Relaxed point defects in Fe5Ir4 (I4/mmm)

Each is one defect in a periodic cell, named by the atoms that it adds and removes. Nearby atoms may have rearranged, and its site needn't be the most stable one. Unless it was free, the lattice is the bulk crystal's, which may come from another functional.

Sb in place of one Ir atom (Fe40Ir31Sb, net moment 0.7 μB), relaxed in r2SCAN:
72
Lattice="0 8.1254 7.1035 8.2301 0 -7.1035 16.4602 16.2508 -14.207" pbc="T T T"
Fe 21.959 16.238 -17.77
Fe 20.619 17.534 -16.066
Fe 20.593 14.878 -15.99
Fe 23.33 20.315 -15.983
Fe 16.461 13.543 -14.207
Fe 19.236 16.179 -14.207
Ir 21.922 18.992 -14.207
Ir 15.122 9.459 -12.422
Fe 15.1 12.19 -12.431
Ir 15.127 14.922 -12.44
Ir 17.799 14.912 -12.442
Ir 17.802 17.582 -12.412
Fe 20.603 20.351 -12.392
Ir 13.688 10.863 -10.663
Ir 13.695 13.52 -10.662
Fe 16.454 13.554 -10.669
Fe 16.46 16.254 -10.664
Fe 16.451 18.955 -10.653
Ir 19.237 18.997 -10.662
Ir 19.24 21.657 -10.651
Fe 13.729 8.113 -10.644
Fe 12.35 6.775 -8.888
Fe 12.339 9.479 -8.888
Fe 12.341 12.186 -8.888
Fe 15.077 12.196 -8.883
Ir 15.13 14.922 -8.875
Ir 15.122 17.585 -8.888
Ir 17.801 17.586 -8.885
Fe 17.828 20.306 -8.877
Ir 17.799 23.038 -8.869
Fe 8.237 5.424 -7.103
Fe 8.238 8.133 -7.103
Fe 10.967 8.122 -7.103
Ir 11.004 10.845 -7.103
Ir 13.659 10.857 -7.103
Ir 11.016 13.505 -7.103
Ir 13.688 13.515 -7.103
Fe 13.727 16.246 -7.103
Fe 16.445 18.947 -7.103
Ir 6.881 1.334 -5.335
Fe 6.847 4.071 -5.324
Ir 6.9 6.796 -5.332
Ir 9.565 6.797 -5.315
Ir 9.571 9.461 -5.322
Fe 9.598 12.181 -5.33
Fe 12.341 12.186 -5.319
Fe 12.363 14.878 -5.321
Fe 12.389 17.534 -5.245
Fe 8.221 10.83 -3.554
Ir 11.009 13.531 -3.555
Fe 10.976 16.245 -3.55
Ir 5.458 2.738 -3.544
Ir 5.465 5.394 -3.545
Fe 8.224 5.428 -3.538
Fe 8.23 8.129 -3.543
Ir 11.007 10.872 -3.545
Fe 9.534 12.23 -1.86
Fe 4.142 4.1 -1.815
Ir 6.897 6.797 -1.767
Ir 6.881 9.46 -1.769
Ir 9.572 9.456 -1.795
Ir 9.565 14.922 -1.788
Fe 0.006 0.011 0
Sb 2.74 2.709 0
Ir 2.789 5.435 0
Ir 5.444 5.388 0
Fe 5.486 8.126 0
Fe 8.163 10.85 0
Fe 4.12 6.775 1.784
Fe 4.109 9.479 1.785
Fe 1.304 4.105 1.86
Fe 2.746 8.119 3.55

Nb in place of one Fe atom (Fe39Ir32Nb, net moment 3.7 μB), relaxed in r2SCAN:
72
Lattice="0 8.1254 7.1035 8.2301 0 -7.1035 16.4602 16.2508 -14.207" pbc="T T T"
Fe 21.92 16.236 -17.719
Fe 20.571 14.896 -15.962
Fe 20.569 17.614 -15.971
Fe 23.324 20.312 -15.996
Fe 16.46 8.133 -14.207
Fe 16.46 10.828 -14.207
Fe 16.46 13.539 -14.207
Fe 16.46 16.166 -14.207
Fe 19.196 16.261 -14.207
Ir 15.127 9.454 -12.416
Fe 15.094 12.186 -12.418
Ir 15.112 14.918 -12.416
Ir 17.808 14.918 -12.416
Ir 17.832 17.566 -12.404
Fe 20.586 20.307 -12.446
Fe 13.69 8.111 -10.695
Ir 13.672 10.853 -10.664
Ir 13.661 13.526 -10.661
Fe 16.46 13.55 -10.667
Fe 16.46 16.245 -10.66
Fe 16.46 18.968 -10.674
Ir 19.248 18.979 -10.647
Ir 19.259 21.651 -10.649
Fe 12.349 6.77 -8.859
Fe 12.352 9.488 -8.868
Fe 12.335 12.182 -8.864
Fe 15.057 12.231 -8.937
Ir 15.127 14.913 -8.879
Ir 15.127 17.58 -8.894
Ir 17.794 17.58 -8.894
Fe 17.827 20.312 -8.892
Ir 17.808 23.043 -8.895
Nb 8.23 2.66 -7.103
Fe 8.23 5.439 -7.103
Fe 10.972 8.136 -7.103
Ir 10.957 10.862 -7.103
Ir 13.682 10.869 -7.103
Ir 11 13.517 -7.103
Ir 13.69 13.522 -7.103
Fe 13.718 16.261 -7.103
Ir 13.733 18.988 -7.103
Ir 6.858 1.315 -5.3
Fe 6.827 4.106 -5.27
Ir 6.897 6.787 -5.328
Ir 9.563 6.787 -5.328
Ir 9.564 9.454 -5.313
Fe 9.597 12.186 -5.315
Fe 12.335 12.182 -5.343
Fe 12.341 14.896 -5.348
Fe 12.339 17.614 -5.339
Ir 11.018 10.853 -3.56
Ir 11.029 13.526 -3.558
Ir 5.442 2.728 -3.543
Ir 5.431 5.4 -3.546
Fe 8.23 5.424 -3.54
Fe 8.23 8.119 -3.547
Fe 8.23 10.843 -3.533
Fe 11 16.236 -3.512
Fe 4.126 4.056 -1.761
Ir 6.882 6.793 -1.791
Ir 6.858 9.441 -1.803
Ir 9.602 9.441 -1.803
Fe 9.633 12.231 -1.833
Ir 9.563 14.913 -1.776
Ir 2.779 2.743 0
Ir 2.77 5.396 0
Ir 5.46 5.391 0
Fe 5.494 8.135 0
Fe 1.403 4.106 1.833
Fe 4.119 6.77 1.755
Fe 4.121 9.488 1.764
Fe 2.77 8.111 3.512

Nb in place of one Ir atom (Fe40Ir31Nb, net moment 0.2 μB), relaxed in r2SCAN:
72
Lattice="0 8.1254 7.1035 8.2301 0 -7.1035 16.4602 16.2508 -14.207" pbc="T T T"
Fe 21.95 16.249 -17.76
Fe 20.618 17.547 -16.056
Fe 20.582 14.878 -15.985
Fe 23.33 20.317 -15.979
Fe 16.468 8.143 -14.207
Fe 16.471 10.837 -14.207
Fe 16.46 13.54 -14.207
Fe 19.229 16.163 -14.207
Nb 19.198 18.906 -14.207
Ir 21.859 18.987 -14.207
Ir 15.126 9.481 -12.442
Fe 15.1 12.192 -12.435
Ir 15.126 14.921 -12.439
Ir 17.788 14.912 -12.43
Ir 17.811 17.595 -12.449
Fe 20.601 20.352 -12.398
Fe 13.72 8.123 -10.654
Ir 13.698 10.87 -10.655
Ir 13.7 13.529 -10.656
Fe 16.461 18.951 -10.661
Ir 19.247 18.992 -10.685
Ir 19.24 21.659 -10.651
Fe 16.463 13.551 -10.647
Fe 16.446 16.233 -10.639
Fe 12.345 6.776 -8.881
Fe 12.345 9.485 -8.897
Fe 12.338 12.183 -8.887
Fe 15.075 12.198 -8.88
Ir 15.121 14.931 -8.857
Ir 15.126 17.606 -8.869
Ir 17.804 17.59 -8.893
Fe 17.835 20.306 -8.892
Ir 17.788 23.038 -8.881
Fe 8.236 5.414 -7.103
Fe 10.981 8.138 -7.103
Ir 11.007 10.847 -7.103
Ir 13.667 10.848 -7.103
Ir 10.998 13.499 -7.103
Ir 13.678 13.513 -7.103
Fe 13.703 16.263 -7.103
Ir 6.893 1.333 -5.321
Fe 6.845 4.073 -5.327
Ir 6.891 6.805 -5.35
Ir 9.582 6.799 -5.345
Ir 9.574 9.464 -5.314
Fe 9.604 12.181 -5.315
Fe 12.338 12.183 -5.32
Fe 12.352 14.878 -5.326
Fe 12.388 17.547 -5.254
Ir 5.467 2.744 -3.552
Ir 5.47 5.403 -3.551
Fe 8.232 5.426 -3.56
Fe 8.216 8.108 -3.568
Ir 11.01 13.534 -3.556
Fe 10.964 16.246 -3.556
Fe 8.231 10.826 -3.546
Ir 11.017 10.866 -3.522
Fe 4.141 4.101 -1.809
Ir 6.896 6.796 -1.768
Ir 6.893 9.458 -1.782
Ir 9.581 9.47 -1.758
Fe 9.55 12.226 -1.838
Ir 9.582 14.924 -1.759
Fe 0.006 0.012 0
Ir 2.785 5.357 0
Ir 5.437 5.39 0
Fe 5.488 8.125 0
Fe 8.163 10.845 0
Fe 1.32 4.101 1.838
Fe 4.115 6.776 1.777
Fe 4.115 9.485 1.793
Fe 2.734 8.12 3.556

Ta in place of one Fe atom (Fe39Ir32Ta, net moment 3.7 μB), relaxed in r2SCAN:
72
Lattice="0 8.1254 7.1035 8.2301 0 -7.1035 16.4602 16.2508 -14.207" pbc="T T T"
Fe 21.921 16.236 -17.718
Fe 20.57 14.896 -15.964
Fe 20.569 17.615 -15.971
Fe 23.324 20.311 -15.996
Fe 16.46 8.133 -14.207
Fe 16.46 10.828 -14.207
Fe 16.46 13.537 -14.207
Fe 16.46 16.162 -14.207
Fe 19.199 16.261 -14.207
Ir 15.126 9.454 -12.416
Fe 15.093 12.186 -12.418
Ir 15.112 14.917 -12.416
Ir 17.808 14.917 -12.416
Ir 17.833 17.566 -12.406
Fe 20.586 20.308 -12.445
Fe 13.69 8.111 -10.696
Ir 13.672 10.854 -10.663
Ir 13.662 13.525 -10.66
Fe 16.46 13.55 -10.667
Fe 16.46 16.245 -10.66
Fe 16.46 18.967 -10.675
Ir 19.258 21.651 -10.651
Ir 19.248 18.979 -10.648
Fe 12.35 6.771 -8.86
Fe 12.352 9.489 -8.867
Fe 12.335 12.182 -8.865
Fe 15.06 12.231 -8.933
Ir 15.128 14.912 -8.878
Ir 15.126 17.58 -8.894
Ir 17.794 17.58 -8.894
Fe 17.827 20.311 -8.893
Ir 17.808 23.043 -8.894
Ta 8.23 2.657 -7.103
Fe 8.23 5.432 -7.103
Fe 10.971 8.137 -7.103
Ir 10.958 10.863 -7.103
Ir 13.684 10.873 -7.103
Ir 10.999 13.517 -7.103
Ir 13.686 13.525 -7.103
Fe 13.719 16.262 -7.103
Ir 13.732 18.989 -7.103
Ir 6.857 1.315 -5.303
Fe 6.83 4.106 -5.274
Ir 6.898 6.787 -5.329
Ir 9.562 6.787 -5.329
Ir 9.564 9.454 -5.313
Fe 9.597 12.186 -5.314
Fe 12.335 12.182 -5.342
Fe 12.34 14.896 -5.347
Fe 12.339 17.615 -5.34
Ir 11.018 10.854 -3.559
Ir 11.028 13.525 -3.556
Ir 5.442 2.728 -3.544
Ir 5.432 5.4 -3.547
Fe 8.23 5.425 -3.54
Fe 8.23 8.119 -3.547
Fe 8.23 10.842 -3.532
Fe 11 16.236 -3.511
Fe 4.126 4.057 -1.762
Ir 6.882 6.792 -1.791
Ir 6.857 9.44 -1.801
Ir 9.603 9.44 -1.801
Fe 9.63 12.231 -1.83
Ir 9.562 14.912 -1.774
Ir 2.776 2.748 0
Ir 2.774 5.4 0
Ir 5.461 5.391 0
Fe 5.491 8.135 0
Fe 1.4 4.106 1.83
Fe 4.12 6.771 1.757
Fe 4.121 9.489 1.764
Fe 2.77 8.111 3.511

Ta in place of one Ir atom (Fe40Ir31Ta, net moment 0.3 μB), relaxed in r2SCAN:
72
Lattice="0 8.1254 7.1035 8.2301 0 -7.1035 16.4602 16.2508 -14.207" pbc="T T T"
Fe 21.95 16.249 -17.76
Fe 20.616 17.547 -16.055
Fe 20.583 14.878 -15.986
Fe 23.329 20.317 -15.979
Fe 16.469 10.836 -14.207
Fe 19.235 16.166 -14.207
Ta 19.193 18.917 -14.207
Ir 21.849 18.985 -14.207
Ir 17.816 17.598 -12.454
Ir 15.125 9.482 -12.442
Fe 15.098 12.191 -12.435
Ir 15.126 14.921 -12.439
Ir 17.789 14.914 -12.432
Fe 20.599 20.35 -12.396
Fe 13.72 8.124 -10.654
Ir 13.697 10.869 -10.656
Ir 13.7 13.528 -10.657
Fe 16.461 18.951 -10.661
Ir 19.247 18.992 -10.68
Fe 16.463 13.552 -10.649
Fe 16.446 16.234 -10.64
Ir 19.241 21.66 -10.65
Fe 12.345 6.775 -8.88
Fe 12.346 9.485 -8.896
Fe 12.339 12.182 -8.887
Fe 15.075 12.198 -8.882
Ir 15.122 14.93 -8.859
Ir 15.125 17.607 -8.868
Ir 17.804 17.589 -8.893
Fe 17.834 20.307 -8.89
Ir 17.789 23.039 -8.879
Fe 8.235 5.415 -7.103
Fe 8.239 8.142 -7.103
Fe 10.981 8.138 -7.103
Ir 11.008 10.847 -7.103
Ir 13.669 10.848 -7.103
Ir 11 13.501 -7.103
Ir 13.679 13.513 -7.103
Fe 13.707 16.26 -7.103
Fe 16.459 21.665 -7.103
Ir 6.894 1.332 -5.321
Fe 6.845 4.073 -5.325
Ir 6.892 6.805 -5.348
Ir 9.583 6.798 -5.344
Ir 9.573 9.464 -5.314
Fe 9.604 12.182 -5.317
Fe 12.339 12.182 -5.32
Fe 12.353 14.878 -5.325
Fe 12.386 17.547 -5.256
Ir 5.467 2.744 -3.551
Fe 8.233 5.426 -3.558
Fe 8.216 8.109 -3.567
Ir 11.011 13.534 -3.557
Fe 10.964 16.247 -3.557
Ir 5.47 5.403 -3.55
Fe 8.231 10.825 -3.546
Ir 11.017 10.867 -3.527
Fe 4.139 4.099 -1.811
Ir 6.896 6.795 -1.767
Ir 6.894 9.458 -1.782
Ir 9.586 9.472 -1.753
Fe 9.549 12.226 -1.842
Ir 9.583 14.923 -1.76
Fe 0.006 0.011 0
Ir 2.78 5.35 0
Ir 5.436 5.388 0
Fe 5.488 8.125 0
Fe 8.163 10.847 0
Fe 1.319 4.1 1.842
Fe 4.114 6.775 1.776
Fe 4.115 9.485 1.792
Fe 2.734 8.121 3.557

Ru in place of one Fe atom (Fe39Ir32Ru, net moment 2.8 μB), relaxed in r2SCAN:
72
Lattice="0 8.1254 7.1035 8.2301 0 -7.1035 16.4602 16.2508 -14.207" pbc="T T T"
Fe 21.94 16.24 -17.734
Fe 20.58 14.895 -15.979
Fe 20.551 17.61 -15.976
Fe 23.314 20.32 -15.969
Fe 16.46 10.833 -14.207
Fe 16.46 13.575 -14.207
Fe 19.179 16.251 -14.207
Ir 21.911 18.978 -14.207
Ir 15.123 9.448 -12.437
Fe 15.084 12.194 -12.445
Ir 15.118 14.928 -12.428
Ir 17.803 14.928 -12.428
Ir 17.804 17.588 -12.407
Fe 20.567 20.308 -12.439
Fe 13.71 8.115 -10.68
Ir 13.678 10.853 -10.685
Ir 13.676 13.523 -10.665
Fe 16.46 13.544 -10.667
Fe 16.46 16.245 -10.653
Fe 16.46 18.958 -10.616
Ir 19.242 18.978 -10.625
Ir 19.244 21.649 -10.645
Fe 12.34 6.769 -8.875
Fe 12.369 9.484 -8.872
Fe 12.354 12.182 -8.872
Fe 15.078 12.187 -8.926
Ir 15.128 14.909 -8.882
Ir 15.123 17.574 -8.873
Ir 17.797 17.574 -8.873
Fe 17.837 20.32 -8.865
Ir 17.803 23.054 -8.882
Fe 8.23 0.062 -7.103
Ru 8.23 2.725 -7.103
Fe 8.23 5.399 -7.103
Fe 8.23 8.107 -7.103
Fe 10.98 8.125 -7.103
Ir 11.009 10.853 -7.103
Ir 13.722 10.855 -7.103
Ir 11.016 13.521 -7.103
Ir 13.695 13.521 -7.103
Fe 13.71 16.25 -7.103
Ir 6.887 1.337 -5.303
Fe 6.848 4.062 -5.281
Ir 6.898 6.784 -5.325
Ir 9.562 6.784 -5.325
Ir 9.567 9.448 -5.334
Fe 9.607 12.194 -5.342
Fe 12.354 12.182 -5.335
Fe 12.35 14.895 -5.332
Fe 12.321 17.61 -5.335
Fe 8.23 8.12 -3.554
Fe 8.23 10.833 -3.591
Ir 11.012 10.853 -3.582
Ir 11.014 13.523 -3.562
Ir 5.448 2.727 -3.522
Ir 5.446 5.398 -3.542
Fe 8.23 5.419 -3.54
Fe 10.981 16.24 -3.527
Fe 4.106 4.057 -1.768
Ir 6.888 6.803 -1.779
Ir 6.887 9.462 -1.8
Ir 9.573 9.462 -1.8
Fe 9.612 12.187 -1.822
Ir 9.562 14.909 -1.779
Ir 2.738 2.729 0
Ir 2.766 5.395 0
Ir 5.444 5.395 0
Fe 5.511 8.125 0
Fe 1.382 4.062 1.822
Fe 4.11 6.769 1.772
Fe 4.139 9.484 1.769
Fe 2.75 8.115 3.527

Ru in place of one Ir atom (Fe40Ir31Ru, net moment 0.2 μB), relaxed in r2SCAN:
72
Lattice="0 8.1254 7.1035 8.2301 0 -7.1035 16.4602 16.2508 -14.207" pbc="T T T"
Fe 21.947 16.251 -17.758
Fe 20.575 14.895 -15.984
Fe 20.572 17.606 -15.986
Fe 23.317 20.312 -15.981
Fe 16.46 8.128 -14.207
Fe 16.462 10.836 -14.207
Fe 19.203 16.241 -14.207
Ru 19.26 18.968 -14.207
Ir 21.88 18.973 -14.207
Ir 17.803 17.597 -12.456
Ir 15.124 9.467 -12.435
Fe 15.086 12.186 -12.433
Ir 15.124 14.915 -12.432
Ir 17.794 14.918 -12.432
Fe 20.575 20.316 -12.424
Fe 13.717 8.126 -10.656
Ir 13.683 10.854 -10.654
Ir 13.684 13.523 -10.656
Fe 16.462 13.542 -10.651
Fe 16.459 16.251 -10.654
Fe 16.464 18.956 -10.659
Ir 19.239 18.979 -10.662
Ir 19.236 21.649 -10.656
Fe 12.345 6.771 -8.881
Fe 12.345 9.48 -8.882
Fe 12.344 12.188 -8.881
Fe 15.086 12.19 -8.88
Ir 15.124 14.92 -8.877
Ir 15.124 17.593 -8.875
Ir 17.796 17.586 -8.88
Fe 17.835 20.314 -8.881
Ir 17.794 23.043 -8.878
Fe 8.23 0.001 -7.103
Fe 8.232 5.417 -7.103
Fe 10.975 8.126 -7.103
Ir 11.01 10.854 -7.103
Ir 13.677 10.852 -7.103
Ir 11.009 13.52 -7.103
Ir 13.68 13.523 -7.103
Fe 13.715 16.253 -7.103
Fe 16.459 21.666 -7.103
Ir 6.897 1.335 -5.328
Fe 6.856 4.064 -5.327
Ir 6.894 6.794 -5.33
Ir 9.571 6.79 -5.333
Ir 9.566 9.461 -5.327
Fe 9.605 12.188 -5.326
Fe 12.344 12.188 -5.326
Fe 12.345 14.895 -5.326
Fe 12.342 17.606 -5.325
Ir 5.453 2.728 -3.553
Ir 5.454 5.398 -3.551
Fe 8.232 5.417 -3.556
Fe 8.229 8.125 -3.553
Ir 11.006 13.523 -3.551
Fe 10.966 16.252 -3.555
Fe 8.234 10.831 -3.548
Ir 11.009 10.853 -3.545
Fe 4.115 4.065 -1.783
Ir 6.894 6.789 -1.775
Ir 6.897 9.46 -1.776
Ir 9.573 9.471 -1.751
Fe 9.609 12.188 -1.768
Ir 9.571 14.916 -1.771
Ir 2.787 5.382 0
Ir 5.446 5.391 0
Fe 5.489 8.123 0
Fe 8.22 10.837 0
Fe 1.379 4.062 1.768
Fe 4.114 6.771 1.777
Fe 4.115 9.48 1.778
Fe 2.736 8.126 3.555
